Relaxed structures from a DFT study of a Si dangling bond (backed by two Ge and one O) near the interface of HfO2/SiO2 on Si0.75Ge0.25(001) strained to Si

They can include metastable forms and reference structures, such as a clean host or a free molecule. Learned potentials proposed many of the starting structures, and made any amorphous part.

A periodic cell (Ge22H3Hf33O130Si100, charge +1), relaxed in r2SCAN:
288
Lattice="10.8885 0 0 0 10.8885 0 1.0626 -0.3853 38.1647" pbc="T T T"
O 2.836 2.77 0.086
O 8.288 8.157 0.142
Si 4.05 3.865 0.212
Si 9.467 9.282 0.189
Si 1.541 1.819 0.303
Si 1.957 7.015 0.306
Si 7.226 6.963 0.379
Si 7.495 1.803 0.471
Si 9.128 3.584 0.475
Si 3.925 9.295 0.726
Si 0.217 8.128 1.495
Si 8.519 0.063 1.627
Ge 2.758 0.186 1.61
Si 5.679 2.783 1.602
Si 3.06 5.486 1.643
Ge 8.301 5.391 1.741
Ge 5.666 8.131 1.723
Ge 10.93 2.784 1.779
Si 4.322 1.411 2.98
Ge 1.556 4.207 3.022
Si 9.801 6.788 2.979
Si 1.507 9.477 2.986
Ge 7.054 9.646 3.01
Si 6.919 4.085 3.14
Si 9.769 1.291 3.177
Si 4.305 6.762 3.151
Si 5.618 0.047 4.403
Ge 2.932 2.746 4.391
Si 8.351 2.71 4.436
Si 2.914 8.189 4.401
Ge 8.412 8.16 4.375
Si 0.264 -0.039 4.481
Si 0.199 5.508 4.451
Si 5.663 5.454 4.538
Si 1.592 1.366 5.824
Si 6.982 1.377 5.776
Si 4.258 4.108 5.818
Si 9.732 4.095 5.793
Si 1.559 6.849 5.782
Si 7.04 6.832 5.842
Si 9.752 9.519 5.794
Si 4.287 9.55 5.789
Si 2.966 0.041 7.186
Ge 8.363 0.008 7.153
Si 0.207 2.733 7.174
Ge 5.615 2.72 7.17
Ge 2.906 5.486 7.187
Si 8.409 5.472 7.186
Si 5.657 8.194 7.184
Ge 11.072 8.15 7.197
Si 9.739 1.373 8.546
Si 4.293 1.37 8.605
Si 1.543 4.102 8.565
Ge 7.001 4.124 8.562
Si 4.317 6.823 8.568
Si 9.722 6.797 8.616
Si 7.013 9.535 8.575
Ge 1.572 9.568 8.566
Si 5.694 0.028 9.946
Si 11.037 0.003 9.93
Si 2.948 2.793 9.918
Ge 8.359 2.701 9.968
Si 11.094 5.445 9.965
Si 5.633 5.47 9.964
Ge 2.963 8.176 9.977
Si 8.36 8.182 9.96
Si 1.553 1.397 11.151
Si 9.701 4.113 11.304
Si 1.559 6.804 11.342
Si 6.985 6.83 11.308
Si 4.375 9.563 11.305
Si 7 1.342 11.413
Si 4.309 4.113 11.374
Si 9.694 9.543 11.369
Ge 2.96 0.107 12.525
Ge 11.054 2.658 12.563
Si 2.974 5.532 12.718
Ge 8.332 5.473 12.713
Si 11.095 8.178 12.697
Si 8.333 -0.026 12.814
Si 5.66 2.729 12.779
Ge 5.681 8.192 12.766
Ge 1.561 4.071 13.9
Si 1.645 9.594 13.887
Si 4.286 1.329 14.095
Si 9.765 1.315 14.08
Si 9.743 6.847 14.095
Si 6.981 4.099 14.179
Si 4.233 6.91 14.199
Ge 7.031 9.523 14.368
Si 2.637 2.501 15.247
Si 0.541 0.17 15.314
Si 8.709 2.963 15.339
Si 10.918 5.21 15.252
Si 3.253 8.766 15.37
Si 5.05 10.415 15.421
Si 5.831 5.755 15.463
Si 8.249 7.83 15.642
O 1.565 1.371 15.748
O 9.816 4.096 15.807
O 7.058 6.747 15.891
H 0.805 5.82 16.352
O 3.06 3.307 16.586
O 8.172 2.183 16.669
O 11.18 10.234 16.712
H 5.292 -0.04 16.826
O 2.464 8.639 16.832
O 5.098 5.413 16.876
O 8.895 8.072 17.132
Si 1.266 9.353 17.693
O 6.471 3.557 18.029
Si 2.587 3.375 18.134
Si 7.849 2.714 18.168
O 1.061 3.967 18.237
O 10.025 5.899 18.154
Si 5.307 4.651 18.281
Si 9.78 7.486 18.373
O 11.212 8.238 18.387
O 2.681 1.893 18.742
O 9.22 3.459 18.657
O 3.822 4.215 18.8
Si 10.496 4.482 18.814
O 1.953 10.259 18.84
O 7.424 1.504 19.125
O 5.945 5.574 19.448
Si 2.059 0.752 19.687
O 8.993 7.724 19.796
O 0.558 1.277 20.044
O 6.657 10.067 20.135
Si 7.52 0.543 20.409
O 10.721 4.736 20.382
O 9.118 0.259 20.583
O 2.92 0.563 21.034
Si 6.379 5.186 20.964
Si 10.379 1.03 21.207
O 7.823 4.529 21.233
Si 9.187 7.987 21.39
Hf 5.988 8.797 21.468
O 5.275 4.152 21.589
O 6.373 6.658 21.667
O 10.358 8.952 21.736
O 7.068 1.206 21.803
O 3.242 5.751 21.818
Hf 9.706 4.46 21.988
O 4.138 8.225 22.043
O 10.018 2.414 22.053
O 9.314 6.578 22.244
O 7.846 8.569 22.214
O 2.842 3.135 22.319
Si 3.879 4.358 22.345
O 1.538 7.691 22.304
O 11.031 0.277 22.488
Si 3.001 7.178 22.525
O 5.38 10.273 22.73
Hf 3.137 1.028 22.944
O 11.282 4.811 23.3
Hf 0.682 9.229 23.276
O 2.573 9.95 23.445
Hf 7.569 6.632 23.49
Hf 6.567 0.844 23.689
O 4.892 1.954 23.737
O 1.578 1.809 23.888
O 3.83 4.591 24.004
O 6.457 5.002 23.976
Hf 10.422 1.535 24.107
O 8.848 4.858 24.106
O 8.396 1.978 24.16
O 3.333 7.198 24.201
O 5.867 7.609 24.197
Hf 1.834 3.823 24.324
Hf 4.426 9.185 24.277
O 11.45 7.823 24.813
Hf 10.418 6.028 24.885
O 8.718 7.448 24.942
O 10.623 10.598 24.886
O 6.206 10.141 25.045
Hf 5.025 5.917 25.137
O 3.702 0.334 25.211
Hf 7.492 3.601 25.165
O 10.985 3.069 25.409
O 1.366 5.474 25.622
O 6.568 1.665 25.701
Hf 4.529 2.197 25.87
O 2.703 3.007 26.053
O 5.576 4.007 26.089
Hf 2.142 7.312 26.16
O 3.701 8.767 26.181
O 6.686 6.267 26.478
O 3.746 6.018 26.664
O 8.591 9.763 26.675
O 9.775 5.988 26.761
Hf 6.808 -0.251 26.906
Hf 8.284 7.58 26.933
Hf 10.509 10.416 26.936
O 1.441 0.771 27.005
O 1.265 9.114 27.02
Hf 3.007 10.471 27.049
O 7.982 3.75 27.061
O 9.91 1.448 27.184
Hf 0.923 2.712 27.301
O 4.674 0.889 27.507
O 6.482 8.808 27.708
Hf 6.494 4.91 28.041
O 1.923 6.893 28.224
O 9.96 7.936 28.174
O 7.251 1.124 28.345
O 10.375 3.905 28.356
Hf 8.861 2.488 28.524
O 2.224 3.783 28.474
O 4.886 3.663 28.61
Hf 3.362 5.465 28.641
O 8.009 6.162 28.702
Hf 9.941 5.848 28.896
O 5.207 6.382 29.002
O 2.755 9.709 29.014
O 10.603 10.327 29.026
Hf 0.818 8.506 29.124
Hf 5.581 1.874 29.346
O 0.907 1.859 29.506
Hf 5.755 8.319 29.533
O 7.279 3.458 29.555
O 5.391 10.47 29.807
O 3.715 1.498 30.055
Hf 2.341 2.959 30.348
O 11.048 6.934 30.274
O 9.256 1.871 30.428
O 2.887 5.109 30.536
O 7.372 8.199 30.517
Hf 10.88 0.483 30.731
Hf 3.588 10.352 30.66
O 9.518 4.656 30.89
O 4.388 8.458 31.04
O 0.909 9.356 31.038
O 5.838 2.491 31.392
Hf 7.911 3.231 31.536
O 1.932 0.85 31.756
O 1.039 3.681 31.806
Si 10.559 4.496 32.103
Si 7.694 8.403 32.084
O 3.486 3.374 32.227
O 7.06 4.919 32.225
Hf 11.144 7.859 32.276
O 9.867 0.083 32.433
O 2.373 7.206 32.415
O 9.152 7.844 32.37
O 7.439 9.95 32.462
Hf 2.493 5.177 32.596
Si 4.817 2.594 32.661
O 7.793 1.705 32.796
O 11.214 5.805 32.777
O 6.481 7.587 32.901
O 3.203 9.832 32.853
Si 8.392 0.24 33.067
Si 2.737 0.468 33.136
O 4.247 1.118 33.059
O 4.707 5.936 33.09
Hf 4.042 7.946 33.088
O 9.739 3.579 33.208
Si 6.355 5.934 33.227
O 5.426 3.316 33.998
O 11.197 8.701 34.087
O 1.911 0.774 34.459
O 2.424 5.188 34.573
O 7.166 5.84 34.649
O 8.246 0.051 34.697
Si 9.957 3.427 34.858
O 3.413 7.615 34.974
O 11.487 2.887 35.205
O 8.775 2.497 35.426
O 9.618 4.902 35.419
O 9.253 7.458 35.41
O 3.469 2.543 35.494
Si 5.098 2.791 35.515
Si 10.756 8.123 35.51
Si 1.935 1.967 35.556
Si 8.473 6.051 35.592
Si 2.437 6.448 35.573
Si 7.788 1.229 35.696
O 6.173 1.557 35.669
O 11.822 6.971 35.909
O 5.435 3.783 36.779
O 10.804 9.204 36.766
O 1.822 1.285 37.034
O 2.881 5.88 37.048
O 7.854 5.974 37.105
O 8.099 0.754 37.209
H 10.72 3.643 37.338
O 4.005 7.927 38.098

A periodic cell (Ge22H3Hf33O130Si100, charge +1), relaxed in HSE06:
288
Lattice="10.8885 0 0 0 10.8885 0 1.0626 -0.3853 38.1647" pbc="T T T"
O 2.843 2.757 0.111
Si 4.053 3.851 0.224
O 8.294 8.152 0.164
Si 9.473 9.273 0.199
Si 1.55 1.805 0.313
Si 1.963 7.015 0.31
Si 7.233 6.959 0.385
Si 7.493 1.793 0.487
Si 9.124 3.566 0.493
Si 3.919 9.279 0.766
Si 0.224 8.122 1.502
Si 8.523 0.053 1.633
Ge 2.761 0.183 1.631
Si 5.681 2.776 1.616
Si 3.063 5.48 1.644
Ge 8.305 5.382 1.75
Ge 5.676 8.116 1.741
Ge 10.931 2.771 1.787
Si 4.329 1.406 2.993
Ge 1.558 4.203 3.022
Si 9.809 6.781 2.982
Si 1.508 9.47 2.996
Ge 7.059 9.641 3.02
Si 6.919 4.08 3.148
Si 9.77 1.278 3.184
Si 4.307 6.75 3.158
Si 5.621 0.04 4.41
Ge 2.933 2.743 4.393
Si 8.354 2.704 4.436
Si 2.918 8.182 4.403
Ge 8.418 8.151 4.377
Si 5.664 5.447 4.546
Si 0.201 5.5 4.453
Si 0.267 10.84 4.487
Si 1.595 1.359 5.824
Si 6.986 1.371 5.774
Si 4.261 4.101 5.82
Si 9.735 4.087 5.792
Si 1.562 6.842 5.779
Si 7.045 6.825 5.843
Si 4.29 9.542 5.79
Si 9.756 9.511 5.796
Ge 8.367 0.001 7.15
Si 2.97 0.036 7.183
Si 0.211 2.726 7.17
Ge 5.618 2.712 7.168
Ge 2.908 5.481 7.185
Si 8.414 5.465 7.183
Ge 11.076 8.142 7.195
Si 5.661 8.188 7.181
Si 9.743 1.368 8.54
Si 4.296 1.363 8.602
Si 1.544 4.096 8.56
Ge 7.005 4.118 8.557
Si 4.321 6.818 8.562
Si 9.725 6.79 8.612
Si 7.015 9.53 8.57
Ge 1.576 9.563 8.561
Si 5.697 0.022 9.94
Si 11.039 -0.002 9.921
Si 2.951 2.789 9.909
Si 8.364 8.177 9.949
Ge 8.362 2.694 9.961
Si 11.098 5.439 9.957
Si 5.634 5.466 9.955
Ge 2.969 8.172 9.971
Si 1.555 1.392 11.136
Si 9.705 4.11 11.293
Si 1.563 6.799 11.332
Si 6.986 6.827 11.292
Si 4.382 9.559 11.297
Si 7.002 1.336 11.404
Si 4.311 4.109 11.362
Si 9.697 9.538 11.356
Ge 2.964 0.105 12.509
Ge 11.057 2.651 12.549
Si 2.982 5.532 12.704
Ge 8.334 5.473 12.694
Si 11.097 8.173 12.68
Si 8.337 -0.033 12.8
Si 5.66 2.725 12.764
Ge 5.688 8.186 12.755
Ge 1.566 4.07 13.879
Si 1.649 9.588 13.867
Si 4.289 1.326 14.079
Si 9.767 1.309 14.065
Si 9.742 6.847 14.076
Si 6.982 4.099 14.155
Si 4.24 6.907 14.187
Ge 7.037 9.516 14.353
Si 2.638 2.498 15.228
Si 10.914 5.205 15.224
Si 0.547 0.166 15.289
Si 8.704 2.96 15.313
Si 3.259 8.764 15.347
Si 5.842 5.751 15.448
Si 5.054 10.41 15.396
Si 8.255 7.826 15.63
O 1.566 1.368 15.713
O 9.809 4.095 15.767
O 7.066 6.743 15.869
H 0.788 5.809 16.334
O 8.164 2.192 16.645
O 3.05 3.298 16.571
O 11.194 10.236 16.689
H 5.294 -0.05 16.802
O 2.476 8.646 16.811
O 5.122 5.397 16.862
O 8.901 8.067 17.118
Si 1.279 9.359 17.67
O 6.465 3.535 18.037
Si 7.855 2.711 18.148
Si 2.583 3.379 18.117
O 1.063 3.98 18.226
O 10.041 5.91 18.153
Si 5.312 4.64 18.269
Si 9.793 7.496 18.359
O 11.223 8.248 18.363
O 9.218 3.474 18.622
O 2.665 1.902 18.734
O 3.822 4.214 18.775
Si 10.497 4.487 18.801
O 1.964 10.265 18.817
O 7.461 1.493 19.105
O 5.945 5.56 19.439
Si 2.054 0.753 19.671
O 9.018 7.741 19.785
O 11.438 1.253 20.034
O 6.656 10.071 20.12
Si 7.522 0.542 20.397
O 10.706 4.716 20.371
O 9.114 0.249 20.596
O 2.916 0.575 21.016
Si 6.37 5.182 20.958
Si 10.378 1.022 21.204
O 7.809 4.529 21.241
Si 9.188 7.981 21.383
Hf 5.986 8.793 21.444
O 5.262 4.16 21.586
O 6.361 6.655 21.655
O 7.057 1.207 21.782
O 3.235 5.76 21.824
O 10.346 8.943 21.77
O 10.021 2.406 22.046
Hf 9.698 4.456 21.982
O 4.145 8.227 22.042
O 9.306 6.568 22.226
O 7.838 8.552 22.19
O 2.838 3.148 22.323
Si 3.873 4.369 22.347
O 1.548 7.707 22.303
O 11.036 0.276 22.485
Si 3.006 7.189 22.526
O 5.407 10.254 22.726
Hf 3.122 1.036 22.926
O 11.264 4.804 23.302
Hf 0.691 9.236 23.282
O 2.586 9.96 23.437
Hf 7.562 6.63 23.477
Hf 6.567 0.846 23.671
O 4.878 1.934 23.723
O 1.573 1.821 23.874
O 3.828 4.597 24.002
O 6.456 5.005 23.982
Hf 10.424 1.543 24.097
O 8.841 4.861 24.099
O 8.393 1.983 24.153
O 3.335 7.207 24.2
O 5.867 7.602 24.202
Hf 1.83 3.83 24.326
Hf 4.434 9.189 24.274
O 11.449 7.828 24.813
Hf 10.412 6.032 24.877
O 8.714 7.436 24.933
O 10.629 10.613 24.885
O 6.207 10.153 25.043
Hf 5.027 5.915 25.143
O 3.698 0.333 25.222
Hf 7.487 3.605 25.167
O 10.99 3.063 25.409
O 1.361 5.483 25.608
O 6.561 1.675 25.677
Hf 4.523 2.189 25.854
O 2.699 3.008 26.045
O 5.572 4.006 26.091
Hf 2.142 7.315 26.16
O 3.695 8.773 26.175
O 6.684 6.267 26.484
O 3.74 6.024 26.664
O 8.6 9.763 26.67
O 9.773 5.993 26.756
Hf 6.819 -0.247 26.899
Hf 8.289 7.576 26.929
Hf 10.518 10.427 26.935
O 1.445 0.772 27.015
O 1.268 9.119 27.024
O 7.972 3.749 27.066
Hf 3.009 10.47 27.056
O 9.919 1.454 27.196
Hf 0.924 2.71 27.303
O 4.676 0.903 27.502
O 6.497 8.82 27.711
Hf 6.497 4.915 28.047
O 1.921 6.893 28.22
O 9.964 7.927 28.172
O 7.247 1.134 28.333
O 10.374 3.908 28.356
Hf 8.859 2.494 28.527
O 2.227 3.78 28.476
O 4.892 3.68 28.628
Hf 3.364 5.465 28.641
O 8.014 6.165 28.699
Hf 9.946 5.855 28.888
O 5.203 6.395 29
O 2.759 9.707 29.021
O 10.609 10.323 29.021
Hf 0.819 8.506 29.122
Hf 5.581 1.878 29.343
O 0.908 1.862 29.521
Hf 5.763 8.329 29.535
O 7.281 3.455 29.562
O 5.389 10.473 29.796
O 3.721 1.501 30.059
O 11.047 6.935 30.271
O 9.248 1.86 30.423
Hf 2.346 2.962 30.351
O 2.879 5.103 30.532
O 7.374 8.215 30.526
Hf 10.878 0.479 30.729
Hf 3.595 10.358 30.663
O 9.53 4.633 30.915
O 4.406 8.474 31.049
O 0.897 9.352 31.035
O 5.848 2.48 31.401
Hf 7.916 3.226 31.541
O 1.939 0.838 31.757
O 1.057 3.678 31.822
Si 10.575 4.484 32.121
Si 7.706 8.409 32.089
O 3.504 3.383 32.218
O 7.069 4.912 32.242
Hf 11.15 7.854 32.277
O 9.874 0.088 32.435
O 2.39 7.208 32.417
O 9.162 7.849 32.366
O 7.454 9.951 32.478
Hf 2.506 5.181 32.597
Si 4.822 2.592 32.663
O 7.812 1.706 32.806
O 11.232 5.801 32.77
O 6.501 7.586 32.905
O 3.216 9.835 32.854
Si 8.406 0.242 33.076
Si 2.74 0.466 33.138
O 4.242 1.122 33.058
O 4.728 5.947 33.098
Hf 4.057 7.949 33.091
O 9.773 3.575 33.239
Si 6.374 5.937 33.235
O 5.422 3.304 34.007
O 11.197 8.689 34.092
O 1.916 0.775 34.459
O 2.441 5.203 34.572
O 8.26 0.051 34.705
O 7.184 5.845 34.655
Si 9.977 3.419 34.885
O 3.433 7.623 34.977
O 11.505 2.881 35.24
O 8.803 2.481 35.445
O 9.621 4.888 35.447
O 9.274 7.444 35.425
O 3.481 2.523 35.51
Si 5.106 2.776 35.523
Si 10.77 8.117 35.519
Si 1.948 1.951 35.572
Si 8.484 6.046 35.605
Si 2.459 6.459 35.574
Si 7.803 1.224 35.706
O 6.191 1.553 35.67
O 11.847 6.979 35.915
O 5.439 3.759 36.793
O 10.81 9.192 36.779
O 1.844 1.257 37.042
O 2.898 5.891 37.048
O 7.856 5.982 37.112
O 8.097 0.754 37.222
H 10.709 3.622 37.354
O 4.011 7.928 38.114

A periodic cell (Ge22H3Hf33O130Si100, net moment 1 μB), relaxed in HSE06:
288
Lattice="10.8885 0 0 0 10.8885 0 1.0626 -0.3853 38.1647" pbc="T T T"
O 2.833 2.766 0.109
Si 4.042 3.855 0.242
O 8.311 8.133 0.158
Si 9.473 9.267 0.219
Si 1.587 1.75 0.345
Si 1.995 7.064 0.309
Si 4.076 9.413 0.293
Si 7.202 6.982 0.418
Si 7.49 1.797 0.509
Si 9.123 3.563 0.512
Si 0.237 8.134 1.516
Si 8.508 0.047 1.648
Ge 2.811 0.068 1.568
Si 5.668 2.771 1.628
Si 3.064 5.505 1.647
Ge 5.582 8.176 1.647
Ge 0.053 2.752 1.78
Ge 8.293 5.387 1.753
Si 4.29 1.376 2.956
Ge 1.548 4.213 3.005
Si 9.803 6.786 2.975
Si 1.507 9.515 2.987
Ge 7.012 9.615 2.981
Si 4.325 6.795 3.127
Si 9.757 1.287 3.188
Si 6.904 4.087 3.151
Si 5.605 0.04 4.384
Ge 2.921 2.737 4.366
Si 8.338 2.71 4.435
Si 0.193 5.505 4.445
Si 2.906 8.198 4.377
Ge 8.394 8.157 4.356
Si 5.641 5.466 4.53
Si 0.248 10.839 4.483
Si 1.579 1.366 5.81
Si 6.967 1.366 5.76
Si 4.247 4.102 5.796
Si 9.726 4.093 5.785
Si 7.033 6.828 5.831
Si 1.558 6.853 5.76
Si 4.278 9.547 5.775
Si 9.73 9.517 5.784
Ge 8.346 0.002 7.142
Si 2.958 0.042 7.169
Si 0.2 2.731 7.163
Ge 5.602 2.714 7.151
Ge 2.895 5.482 7.167
Si 8.402 5.471 7.174
Ge 11.061 8.145 7.175
Si 5.649 8.194 7.169
Si 9.728 1.37 8.528
Ge 6.99 4.12 8.543
Si 4.309 6.82 8.547
Ge 1.561 9.568 8.544
Si 4.283 1.368 8.592
Si 1.532 4.103 8.551
Si 9.715 6.796 8.603
Si 6.998 9.534 8.565
Si 5.681 0.026 9.935
Si 11.026 0.001 9.91
Si 2.938 2.793 9.9
Si 5.622 5.468 9.943
Si 8.351 8.182 9.942
Ge 8.349 2.698 9.951
Si 11.087 5.445 9.951
Ge 2.954 8.175 9.957
Si 1.542 1.395 11.128
Si 9.693 4.113 11.284
Si 1.552 6.805 11.326
Si 6.973 6.829 11.283
Si 9.686 9.542 11.349
Si 4.366 9.561 11.289
Si 6.99 1.34 11.397
Si 4.299 4.113 11.354
Ge 2.948 0.108 12.504
Ge 11.045 2.655 12.543
Si 2.971 5.536 12.7
Ge 8.322 5.476 12.687
Ge 5.675 8.188 12.748
Si 11.084 8.178 12.676
Si 8.327 -0.028 12.794
Si 5.648 2.73 12.757
Ge 1.555 4.073 13.877
Si 1.635 9.592 13.867
Si 4.276 1.33 14.072
Si 9.756 1.314 14.062
Si 9.73 6.849 14.071
Si 6.972 4.102 14.151
Si 4.229 6.909 14.186
Ge 7.027 9.518 14.345
Si 2.628 2.5 15.225
Si 10.9 5.207 15.219
Si 0.537 0.173 15.289
Si 8.694 2.964 15.311
Si 3.249 8.769 15.342
Si 5.835 5.755 15.446
Si 5.045 10.414 15.387
Si 8.244 7.829 15.626
O 1.556 1.373 15.721
O 9.796 4.099 15.774
O 7.056 6.747 15.879
H 0.769 5.81 16.334
O 3.046 3.295 16.576
O 8.157 2.199 16.652
O 11.186 10.246 16.696
H 5.283 -0.046 16.795
O 2.47 8.655 16.814
O 5.122 5.396 16.867
O 8.893 8.066 17.121
Si 1.272 9.366 17.669
Si 2.58 3.38 18.118
O 6.466 3.539 18.06
Si 7.855 2.714 18.154
O 1.062 3.984 18.235
O 10.037 5.915 18.17
Si 5.309 4.644 18.274
Si 9.787 7.502 18.36
O 11.216 8.255 18.366
O 9.218 3.474 18.633
O 2.659 1.906 18.747
O 3.819 4.214 18.78
Si 10.495 4.489 18.807
O 1.956 10.267 18.826
O 7.465 1.495 19.115
O 5.936 5.566 19.449
Si 2.049 0.754 19.678
O 9.016 7.75 19.792
O 11.433 1.255 20.048
O 6.652 10.076 20.134
Si 7.519 0.547 20.408
O 10.705 4.714 20.38
O 9.11 0.251 20.616
O 2.911 0.576 21.026
Si 6.368 5.186 20.965
Si 10.376 1.024 21.219
O 7.808 4.531 21.249
Si 9.187 7.984 21.389
Hf 5.985 8.795 21.456
O 5.261 4.164 21.597
O 6.362 6.657 21.665
O 7.051 1.212 21.793
O 3.233 5.763 21.835
O 10.345 8.943 21.784
Hf 9.697 4.458 21.99
O 4.143 8.23 22.046
O 10.02 2.408 22.061
O 9.303 6.57 22.232
O 7.838 8.554 22.201
O 2.839 3.15 22.334
O 1.547 7.709 22.316
Si 3.872 4.373 22.358
O 11.033 0.277 22.499
Si 3.006 7.192 22.537
O 5.405 10.256 22.739
Hf 3.122 1.038 22.935
O 11.263 4.803 23.313
Hf 0.689 9.237 23.297
O 2.586 9.961 23.447
Hf 7.563 6.633 23.488
Hf 6.566 0.848 23.684
O 4.877 1.935 23.735
O 1.573 1.821 23.884
O 3.827 4.603 24.012
O 6.457 5.008 23.99
Hf 10.425 1.544 24.114
O 8.841 4.864 24.109
O 8.394 1.983 24.165
O 3.337 7.213 24.209
O 5.868 7.606 24.211
Hf 1.831 3.831 24.34
Hf 4.434 9.194 24.29
O 11.45 7.829 24.826
Hf 10.412 6.033 24.892
O 8.714 7.437 24.945
O 10.63 10.613 24.899
O 6.209 10.155 25.055
O 3.701 0.33 25.233
Hf 7.485 3.607 25.179
Hf 5.029 5.917 25.155
O 10.993 3.063 25.423
O 1.363 5.484 25.618
O 6.561 1.677 25.688
Hf 4.524 2.186 25.869
O 2.701 3.006 26.055
O 5.572 4.006 26.096
Hf 2.144 7.315 26.175
O 3.697 8.773 26.189
O 6.686 6.266 26.494
O 3.742 6.024 26.673
O 8.6 9.764 26.683
O 9.776 5.995 26.768
Hf 6.817 -0.247 26.916
Hf 8.291 7.577 26.945
O 1.448 0.77 27.023
O 1.271 9.118 27.037
Hf 10.518 10.425 26.953
O 7.974 3.751 27.074
Hf 3.01 10.468 27.076
O 9.921 1.453 27.207
Hf 0.927 2.708 27.323
O 4.682 0.897 27.511
O 6.496 8.822 27.724
Hf 6.501 4.915 28.061
O 1.931 6.897 28.231
O 9.965 7.929 28.184
O 7.251 1.137 28.343
O 10.376 3.91 28.364
Hf 8.863 2.495 28.543
O 2.232 3.781 28.484
O 4.899 3.679 28.634
Hf 3.368 5.465 28.657
O 8.016 6.17 28.709
Hf 9.948 5.854 28.91
O 5.207 6.395 29.009
O 2.763 9.712 29.038
O 10.613 10.324 29.033
Hf 0.822 8.506 29.14
Hf 5.586 1.878 29.365
O 0.912 1.864 29.523
O 7.289 3.461 29.573
Hf 5.761 8.332 29.554
O 5.396 10.481 29.812
O 3.722 1.504 30.061
O 11.056 6.932 30.276
O 9.258 1.865 30.431
Hf 2.348 2.966 30.366
O 2.885 5.101 30.54
O 7.372 8.211 30.538
Hf 10.884 0.48 30.746
Hf 3.602 10.363 30.686
O 9.536 4.64 30.919
O 0.893 9.352 31.048
O 4.407 8.479 31.06
O 5.847 2.488 31.408
Hf 7.921 3.233 31.562
O 1.939 0.839 31.764
O 1.057 3.679 31.828
Si 10.577 4.487 32.133
Si 7.709 8.403 32.103
O 3.504 3.382 32.225
O 7.068 4.915 32.25
Hf 11.156 7.857 32.307
O 9.874 0.091 32.44
O 2.394 7.207 32.424
O 9.167 7.841 32.361
O 7.462 9.946 32.484
Hf 2.511 5.181 32.622
Si 4.823 2.592 32.677
O 7.809 1.699 32.797
O 11.236 5.803 32.778
O 6.504 7.584 32.918
O 3.208 9.834 32.862
O 4.243 1.113 33.041
Si 8.407 0.24 33.09
O 4.729 5.947 33.107
Hf 4.053 7.947 33.124
Si 2.736 0.467 33.153
O 9.769 3.576 33.24
Si 6.376 5.935 33.256
O 5.421 3.301 34.016
O 11.183 8.703 34.102
O 1.914 0.775 34.469
O 2.441 5.198 34.583
O 8.26 0.055 34.712
O 7.185 5.838 34.668
Si 9.979 3.419 34.899
O 3.42 7.607 34.981
O 11.505 2.873 35.242
O 8.793 2.483 35.429
O 9.623 4.893 35.441
O 9.263 7.447 35.416
O 3.481 2.518 35.499
Si 5.105 2.775 35.542
Si 10.756 8.123 35.535
Si 1.95 1.943 35.602
Si 8.483 6.047 35.631
Si 2.446 6.446 35.603
Si 7.802 1.224 35.723
O 6.192 1.552 35.666
O 11.829 6.972 35.892
O 5.437 3.76 36.8
O 10.809 9.19 36.789
O 1.858 1.247 37.059
O 2.858 5.878 37.072
O 7.865 5.978 37.128
O 8.111 0.767 37.23
H 10.678 3.61 37.356
O 4.001 7.935 38.023
